Relaxed surfaces of NaAgSc2Se4 (R-3m)

Miller indices refer to the conventional cell with roughly a = 3.9 Å, c = 41.5 Å. A slab's termination, or an adsorbate's site, needn't be the most stable one. Unless it was free, the lattice is the bulk crystal's, which may come from another functional.

A (0001) slab (2 Ag, 2 Na, 4 Sc and 8 Se atoms), relaxed in r2SCAN:
16
Lattice="3.9284 0 0 0 6.8042 0 0 0 28.3681" pbc="T T F"
Ag 0 6.738 8.214
Se 1.964 1.273 9.212
Se 0 4.419 9.226
Sc 1.964 5.649 10.661
Sc 0 2.274 10.823
Se 0 6.786 12.225
Se 1.964 3.415 12.284
Na 1.964 1.134 14.184
Na 0 4.536 14.184
Se 0 2.287 16.143
Se 1.964 5.657 16.084
Sc 0 6.798 17.545
Sc 1.964 3.424 17.707
Se 0 4.653 19.142
Se 1.964 0.995 19.156
Ag 0 2.335 20.154

A (0001) slab (1 Ag, 1 Na, 2 Sc and 4 Se atoms), relaxed in r2SCAN with the first 3 atoms held:
8
Lattice="3.9284 0 0 -1.9642 3.4021 0 0 0 26.5901" pbc="T T F"
Sc 0 2.268 10.746
Se 0 0 12.254
Na 1.964 1.134 14.184
Ag 0 0 7.634
Se 1.964 1.134 9.165
Se 0 2.268 15.942
Sc 0 0 17.554
Se 1.964 1.134 18.947

A (01-18) slab (8 Ag, 8 Na, 16 Sc and 32 Se atoms), relaxed in r2SCAN with the first 32 atoms held:
64
Lattice="7.8568 0 0 0 16.2387 0 0 0 23.6399" pbc="T T F"
Se 1.964 2.601 10.272
Se 5.893 2.601 10.272
Sc 0 0.716 10.37
Sc 3.928 0.716 10.37
Na 0 4.834 10.409
Na 3.928 4.834 10.409
Sc 0 8.953 10.449
Sc 3.928 8.953 10.449
Se 1.964 10.846 10.356
Se 5.893 10.846 10.356
Ag 0 12.954 10.409
Ag 3.928 12.954 10.409
Se 1.964 7.068 10.547
Se 5.893 7.068 10.547
Se 1.964 15.062 10.462
Se 5.893 15.062 10.462
Se 0 0.7 13.093
Se 3.928 0.7 13.093
Na 1.964 2.934 13.231
Na 5.893 2.934 13.231
Se 0 8.945 13.178
Se 3.928 8.945 13.178
Ag 1.964 11.053 13.231
Ag 5.893 11.053 13.231
Sc 1.964 15.054 13.191
Sc 5.893 15.054 13.191
Sc 1.964 7.052 13.27
Sc 5.893 7.052 13.27
Se 0 13.161 13.284
Se 3.928 13.161 13.284
Se 0 5.168 13.368
Se 3.928 5.168 13.368
Se 0 12.346 7.024
Se 3.928 12.345 7.022
Se 0 4.454 7.326
Se 3.928 4.454 7.326
Na 1.964 6.64 7.509
Na 5.893 6.64 7.509
Se 0 0.871 7.611
Se 3.928 0.871 7.611
Sc 1.964 2.722 7.703
Sc 5.893 2.722 7.703
Se 0 8.869 7.73
Se 3.928 8.869 7.73
Sc 1.964 10.771 7.75
Sc 5.893 10.771 7.75
Ag 0 14.613 8.041
Ag 3.928 14.612 8.039
Ag 1.952 9.395 15.599
Ag 5.904 9.395 15.599
Sc 0 5.046 15.937
Sc 3.928 5.047 15.937
Sc 0 13.237 15.89
Sc 3.928 13.237 15.89
Se 1.964 15.139 15.91
Se 5.893 15.139 15.91
Se 1.964 6.897 16.029
Se 5.893 6.897 16.029
Na 0 1.129 16.132
Na 3.928 1.128 16.131
Se 1.964 3.314 16.314
Se 5.892 3.314 16.314
Se 1.964 11.662 16.617
Se 5.893 11.662 16.617

A (01-15) slab (8 Ag, 8 Na, 16 Sc and 32 Se atoms), relaxed in r2SCAN with the first 22 atoms held:
64
Lattice="7.8568 0 0 1.9642 14.613 0 0 0 27.4422" pbc="T T F"
Se 3.928 11.551 11.857
Se 7.857 11.551 11.857
Na 1.964 9.333 12.153
Na 5.893 9.333 12.153
Se 3.928 7.114 12.45
Se 7.857 7.114 12.45
Sc 1.964 5.284 12.91
Sc 5.893 5.284 12.91
Se 3.928 3.445 13.366
Se 7.857 3.445 13.366
Ag 1.964 1.366 13.721
Ag 5.893 1.366 13.721
Se 1.964 13.9 14.076
Se 5.893 13.9 14.076
Sc 3.928 12.061 14.532
Sc 7.857 12.061 14.532
Se 1.964 10.231 14.992
Se 5.893 10.231 14.992
Na 3.928 8.013 15.289
Na 7.857 8.013 15.289
Se 1.964 5.794 15.585
Se 5.893 5.794 15.585
Se 3.945 1.528 7.378
Se 7.837 1.527 7.378
Ag 5.89 3.045 8.421
Sc 1.964 0.057 8.455
Sc 7.856 14.603 8.453
Se 1.982 12.788 8.729
Se 5.874 12.788 8.729
Na 3.924 10.599 8.971
Na 7.86 10.606 8.958
Se 1.963 8.4 9.187
Se 5.893 8.425 9.203
Ag 0.516 2.695 9.676
Ag 3.409 2.692 9.679
Sc 3.935 6.802 9.887
Sc 7.849 6.801 9.887
Se 5.892 4.929 10.147
Se 1.964 4.903 10.179
Se 1.964 0.62 11.004
Se 5.892 0.611 10.975
Sc 1.942 13.358 11.419
Sc 5.915 13.358 11.418
Sc 3.906 3.987 16.024
Sc 7.879 3.987 16.024
Se 5.893 2.112 16.438
Se 1.964 2.121 16.467
Se 3.929 12.416 17.295
Se 7.857 12.442 17.264
Sc 1.972 10.544 17.555
Sc 5.886 10.543 17.555
Ag 4.448 0.041 17.763
Ag 7.34 0.038 17.766
Se 3.928 8.92 18.24
Se 7.858 8.945 18.255
Na 1.961 6.739 18.484
Na 5.897 6.746 18.472
Se 3.948 4.557 18.714
Se 7.839 4.557 18.714
Sc 1.965 2.742 18.989
Sc 5.893 2.675 18.987
Ag 3.931 14.3 19.021
Se 3.912 1.204 20.064
Se 7.877 1.205 20.064

A (0 1 -1 11) slab (10 Ag, 10 Na, 20 Sc and 40 Se atoms), relaxed in r2SCAN with the first 30 atoms held:
80
Lattice="7.8568 0 0 1.9642 18.3575 0 0 0 27.3798" pbc="T T F"
Se 1.964 4.361 11.673
Se 5.893 4.361 11.673
Sc 3.928 6.238 11.866
Sc 7.857 6.238 11.866
Se 1.964 8.123 12.066
Se 5.893 8.123 12.066
Ag 3.928 10.198 12.442
Ag 7.857 10.198 12.442
Se 1.964 12.273 12.818
Se 5.893 12.273 12.818
Sc 3.928 14.157 13.018
Sc 7.857 14.157 13.018
Se 1.964 16.034 13.211
Se 5.893 16.034 13.211
Na 3.928 18.221 13.69
Na 7.857 18.221 13.69
Se 3.928 2.049 14.169
Se 7.857 2.049 14.169
Sc 1.964 3.926 14.362
Sc 5.893 3.926 14.362
Se 3.928 5.811 14.562
Se 7.857 5.811 14.562
Ag 1.964 7.886 14.938
Ag 5.893 7.886 14.938
Se 3.928 9.961 15.314
Se 7.857 9.961 15.314
Sc 1.964 11.845 15.514
Sc 5.893 11.845 15.514
Se 3.928 13.722 15.707
Se 7.857 13.722 15.707
Se 5.824 17.049 7.791
Se 2.031 17.051 7.79
Ag 7.857 15.49 8.03
Se 3.934 2.3 8.192
Se 7.849 2.305 8.2
Sc 1.962 0.533 8.333
Sc 5.893 0.471 8.3
Na 1.973 4.434 8.631
Na 5.884 4.433 8.643
Se 3.931 10.194 8.662
Se 7.858 6.721 9.119
Se 3.929 6.69 9.195
Sc 1.934 8.553 9.503
Sc 5.926 8.551 9.502
Se 7.859 10.416 9.497
Ag 2.484 11.672 10.279
Ag 5.388 11.656 10.286
Se 3.925 14.457 10.322
Se 7.856 14.425 10.366
Sc 1.982 16.329 10.448
Sc 5.872 16.327 10.445
Se 7.855 18.237 10.814
Se 3.928 18.255 10.838
Na 3.939 2.137 11.16
Na 7.845 2.138 11.164
Na 1.976 15.945 16.216
Na 5.882 15.946 16.22
Se 7.857 18.186 16.542
Se 3.93 18.205 16.565
Sc 3.949 1.756 16.934
Sc 7.839 1.755 16.932
Se 1.965 3.659 17.014
Se 5.896 3.627 17.058
Ag 4.433 6.428 17.094
Ag 7.337 6.411 17.101
Se 1.962 7.668 17.883
Sc 3.895 9.532 17.878
Sc 7.887 9.531 17.877
Se 5.892 11.394 18.185
Se 1.963 11.362 18.261
Se 5.89 7.89 18.718
Na 7.848 13.65 18.749
Na 3.937 13.65 18.737
Sc 7.859 17.55 19.047
Sc 3.929 17.613 19.08
Se 1.972 15.778 19.18
Se 5.887 15.783 19.187
Ag 1.964 2.594 19.35
Se 3.997 1.035 19.589
Se 7.79 1.033 19.59
